Relaxed structures: Fm-3m Pb(111) on Pn-3m SiC2N4(111)

7 cells of Pb(111) on 1 of SiC2N4(111), with [12-3] along [10-1]; the film is strained by +1.1% and +1.1% in the plane and −1.2% along its normal. The learned potential PET-MAD placed the film on the substrate, for up to three pairs of terminations. DFT then relaxed up to 6 Å on each side of the interface, with the rest of the substrate held and the rest of the film rigid, and the same atoms of each slab alone.

The interface (20 C, 40 N, 35 Pb and 10 Si atoms), relaxed in r2SCAN+rVV10:
105
Lattice="9.3895 0 0 -4.6948 8.1316 0 0 0 44.8" pbc="T T F"
N 8.855 0.623 7.199
C 9.133 0.301 8.319
N -1.082 3.932 8.384
N 6.016 3.112 8.511
C 7.15 3.517 8.477
N 1.472 5.182 8.575
Si -0.161 5.287 8.602
N -0.875 6.764 8.602
N 3.306 3.602 8.726
C 2.371 4.34 8.677
C -0.584 7.964 8.72
N 4.302 0.99 8.822
Si 4.575 2.593 9.286
N -4.641 8.079 9.487
N 4.727 2.706 10.924
Si -4.692 8.13 11.111
N 0.006 1.569 11.781
N -3.329 7.33 11.751
N 3.333 7.343 11.757
C 0 2.711 12.141
C 4.695 2.711 12.141
C -2.347 6.776 12.141
C 2.347 6.776 12.141
N 0 3.844 12.542
N -1.366 6.21 12.542
N 1.366 6.21 12.542
Si 0 5.421 13.099
N 4.695 2.711 13.343
N 0 5.421 14.772
Si 4.695 2.711 15.016
N 3.329 1.922 15.574
N 6.061 1.922 15.574
N 4.695 4.288 15.574
C 2.347 1.355 15.974
C 7.042 1.355 15.974
C 0 5.421 15.974
C 4.695 5.421 15.974
N 1.366 0.789 16.375
N 8.024 0.789 16.375
N 4.695 6.554 16.375
Si 0 0 16.933
N 0 5.421 17.176
N 0 0 18.606
Si 0 5.421 18.849
N -1.366 4.632 19.407
N 1.366 4.632 19.407
N 0 6.998 19.407
C 0 0 19.808
C 4.695 0 19.808
C -2.347 4.066 19.808
C 2.347 4.066 19.808
N 4.697 1.13 20.213
N 3.331 3.502 20.203
N 6.062 3.504 20.216
Si 4.694 2.709 20.79
N -0.01 0.02 21.009
N 4.697 2.655 22.472
N -1.219 5.63 22.611
N 1.45 6.314 22.741
Si -4.462 7.967 22.655
N 0.702 3.672 22.827
C -2.244 6.239 22.793
N -3.302 6.792 23.001
C 2.465 6.887 23.033
C 0.686 2.493 23.064
N 0.732 1.306 23.342
Si 0.266 5.242 23.389
N 3.459 7.505 23.376
C 4.488 3.319 23.481
N 4.303 3.914 24.522
Pb 0.101 5.431 26.123
Pb 6.139 4.311 26.233
Pb 2.652 3.253 26.318
Pb 5.435 0.726 26.446
Pb -2.575 7.788 26.446
Pb 3.352 6.712 26.499
Pb -0.639 2.023 26.561
Pb 4.736 2.803 28.933
Pb 5.501 6.191 29.083
Pb 7.438 0.327 29.197
Pb 1.402 1.509 29.166
Pb -1.278 3.884 29.244
Pb 2.036 5.057 29.24
Pb -0.605 7.384 29.174
Pb 3.487 1.112 31.954
Pb 6.84 2.273 31.954
Pb 0.804 3.435 31.954
Pb 4.158 4.597 31.954
Pb -1.878 5.758 31.954
Pb 1.475 6.92 31.954
Pb -4.561 8.082 31.954
Pb 5.497 0.725 34.847
Pb -0.539 1.887 34.847
Pb 2.814 3.048 34.847
Pb 6.168 4.21 34.847
Pb 0.131 5.371 34.847
Pb 3.485 6.533 34.847
Pb -2.551 7.695 34.847
Pb 7.514 0.345 37.566
Pb 1.478 1.507 37.566
Pb 4.832 2.668 37.566
Pb -1.204 3.83 37.566
Pb 2.149 4.992 37.566
Pb 5.502 6.153 37.566
Pb -0.534 7.315 37.566

The slab of Pn-3m SiC2N4(111) alone (20 C, 40 N and 10 Si atoms), relaxed in r2SCAN+rVV10:
70
Lattice="9.3895 0 0 -4.6948 8.1316 0 0 0 30.24" pbc="T T F"
N 8.855 0.623 6.796
C 9.133 0.301 7.917
N -1.082 3.932 7.982
N 6.016 3.112 8.108
C 7.15 3.517 8.074
N 1.472 5.182 8.172
Si -0.161 5.287 8.2
N -0.875 6.764 8.2
N 3.306 3.602 8.323
C 2.371 4.34 8.274
C -0.584 7.964 8.317
N 4.302 0.99 8.419
Si 4.575 2.593 8.884
N -4.641 8.079 9.084
N 4.727 2.706 10.522
Si -4.692 8.13 10.708
N -3.329 7.33 11.348
N 0.006 1.569 11.379
N 3.333 7.343 11.354
C 0 2.711 11.738
C 4.695 2.711 11.738
C -2.347 6.776 11.738
C 2.347 6.776 11.738
N 0 3.844 12.139
N -1.366 6.21 12.139
N 1.366 6.21 12.139
Si 0 5.421 12.697
N 4.695 2.711 12.94
N 0 5.421 14.37
Si 4.695 2.711 14.613
N 3.329 1.922 15.171
N 6.061 1.922 15.171
N 4.695 4.288 15.171
C 2.347 1.355 15.572
C 7.042 1.355 15.572
C 0 5.421 15.572
C 4.695 5.421 15.572
N 1.366 0.789 15.972
N 8.024 0.789 15.972
N 4.695 6.554 15.972
Si 0 0 16.53
N 0 5.421 16.774
N 0 0 18.203
Si 0 5.421 18.447
N -1.366 4.632 19.004
N 1.366 4.632 19.004
N 0 6.998 19.004
C 0 0 19.405
C 4.695 0 19.405
C -2.347 4.066 19.405
C 2.347 4.066 19.405
N 4.651 1.168 19.666
N 6.029 3.522 19.748
N 3.304 3.532 19.897
Si 4.697 2.695 20.422
N 9.334 0.015 20.61
N 4.787 2.535 22.079
Si 0.342 0.109 22.213
C -1.655 7.293 22.447
N -2.721 7.809 22.444
C 5.679 1.698 22.486
N -0.53 6.825 22.48
N -0.074 4.085 22.639
Si 0.52 5.602 22.628
C 0.108 2.876 22.703
N 0.22 1.699 22.803
N 6.483 0.921 22.877
N 2.101 5.83 22.906
C 3.072 6.566 22.983
N 4.118 7.127 23.107

The strained slab of Fm-3m Pb(111) alone (35 Pb atoms), relaxed in r2SCAN+rVV10:
35
Lattice="9.3895 0 0 -4.6948 8.1316 0 0 0 25.6" pbc="T T F"
Pb 5.421 0.908 7.349
Pb -0.615 2.068 7.349
Pb 2.739 3.23 7.349
Pb 6.092 4.393 7.349
Pb 0.056 5.554 7.349
Pb 3.409 6.715 7.349
Pb -2.627 7.876 7.349
Pb 7.442 0.482 9.979
Pb 1.406 1.643 9.979
Pb 4.759 2.805 9.979
Pb -1.277 3.966 9.979
Pb 2.077 5.129 9.979
Pb 5.43 6.29 9.979
Pb -0.606 7.452 9.979
Pb 0.064 0.068 12.788
Pb 3.417 1.23 12.788
Pb 6.771 2.392 12.788
Pb 0.735 3.553 12.788
Pb 4.088 4.715 12.788
Pb -1.948 5.876 12.788
Pb 1.405 7.038 12.788
Pb 5.427 0.843 15.681
Pb -0.609 2.005 15.681
Pb 2.744 3.166 15.681
Pb 6.098 4.328 15.681
Pb 0.061 5.489 15.681
Pb 3.415 6.651 15.681
Pb -2.621 7.813 15.681
Pb 7.445 0.463 18.4
Pb 1.409 1.625 18.4
Pb 4.762 2.787 18.4
Pb -1.274 3.948 18.4
Pb 2.079 5.11 18.4
Pb 5.433 6.271 18.4
Pb -0.604 7.433 18.4
